Relaxed structures: InOBr on Cu2WS4

In the stack, the two sheets are strained by up to about 3% to share a cell.

The stack (Br24Cu12In24O24S24W6), relaxed in r2SCAN+rVV10:
114
Lattice="10.8448 0 0 0 16.2127 0 0 0 25.8115" pbc="T T F"
S 4.132 1.286 7.005
S 9.553 1.286 7.002
S 1.294 4.116 7
S 6.712 4.116 7.003
S 4.133 6.692 7.005
S 9.554 6.694 7.001
S 1.292 9.518 7.002
S 6.712 9.518 7.003
S 4.132 12.095 7.004
S 9.552 12.097 6.999
S 1.292 14.925 7.003
S 6.712 14.925 7.004
W -0.001 -0.001 8.29
Cu 2.711 -0.001 8.297
W 5.423 0 8.293
Cu 8.134 -0.001 8.295
Cu 0.001 2.7 8.29
Cu 5.422 2.702 8.295
W 0.001 5.404 8.284
Cu 2.711 5.404 8.296
W 5.422 5.404 8.293
Cu 8.132 5.405 8.292
Cu 0 8.105 8.296
Cu 5.422 8.106 8.298
Cu 2.712 10.807 8.295
W 5.423 10.807 8.291
Cu 8.134 10.807 8.291
W 10.843 10.808 8.284
Cu 5.422 13.51 8.295
Cu 10.844 13.511 8.292
S 1.286 1.29 9.581
S 6.715 1.288 9.581
S 4.13 4.116 9.581
S 9.552 4.11 9.557
S 1.286 6.688 9.588
S 6.713 6.687 9.588
S 4.133 9.525 9.59
S 9.554 9.524 9.579
S 1.287 12.097 9.57
S 6.721 12.095 9.571
S 4.135 14.927 9.591
S 9.556 14.921 9.58
Br 2.121 0.164 12.896
Br 5.73 0.166 12.898
Br 9.346 0.176 12.894
Br 2.115 4.222 12.887
Br 5.737 4.223 12.891
Br 9.344 4.224 12.916
Br 2.119 8.279 12.891
Br 5.733 8.278 12.891
Br 9.345 8.267 12.899
Br 2.125 12.33 12.906
Br 5.725 12.33 12.902
Br 9.347 12.327 12.884
In 0.311 0.171 14.855
In 3.926 0.17 14.856
In 7.539 0.173 14.854
In 0.312 4.224 14.857
In 3.926 4.224 14.854
In 7.538 4.225 14.857
In 0.311 8.277 14.855
In 3.926 8.279 14.855
In 7.539 8.278 14.855
In 0.31 12.33 14.855
In 3.926 12.332 14.859
In 7.54 12.332 14.854
O 0.31 2.197 15.522
O 3.925 2.198 15.522
O 7.539 2.198 15.524
O 0.311 6.251 15.523
O 3.925 6.251 15.521
O 7.539 6.252 15.524
O 0.309 10.303 15.522
O 3.925 10.304 15.524
O 7.54 10.304 15.522
O 0.309 14.357 15.522
O 3.925 14.357 15.525
O 7.54 14.358 15.522
O 2.117 0.171 16.191
O 5.732 0.17 16.193
O 9.349 0.17 16.191
O 2.118 4.224 16.189
O 5.731 4.224 16.191
O 9.349 4.224 16.196
O 2.118 8.277 16.19
O 5.732 8.277 16.191
O 9.349 8.277 16.192
O 2.116 12.33 16.193
O 5.733 12.33 16.193
O 9.348 12.33 16.189
In 2.117 2.197 16.859
In 5.733 2.197 16.86
In 9.347 2.198 16.859
In 2.116 6.251 16.859
In 5.733 6.251 16.86
In 9.347 6.251 16.859
In 2.117 10.304 16.859
In 5.733 10.304 16.86
In 9.347 10.304 16.859
In 2.117 14.357 16.859
In 5.733 14.357 16.86
In 9.347 14.358 16.859
Br 0.31 2.195 18.818
Br 3.925 2.196 18.817
Br 7.54 2.195 18.818
Br 0.31 6.248 18.818
Br 3.925 6.249 18.817
Br 7.54 6.249 18.818
Br 0.31 10.301 18.818
Br 3.925 10.302 18.818
Br 7.54 10.302 18.818
Br 0.31 14.355 18.818
Br 3.925 14.355 18.818
Br 7.54 14.355 18.818
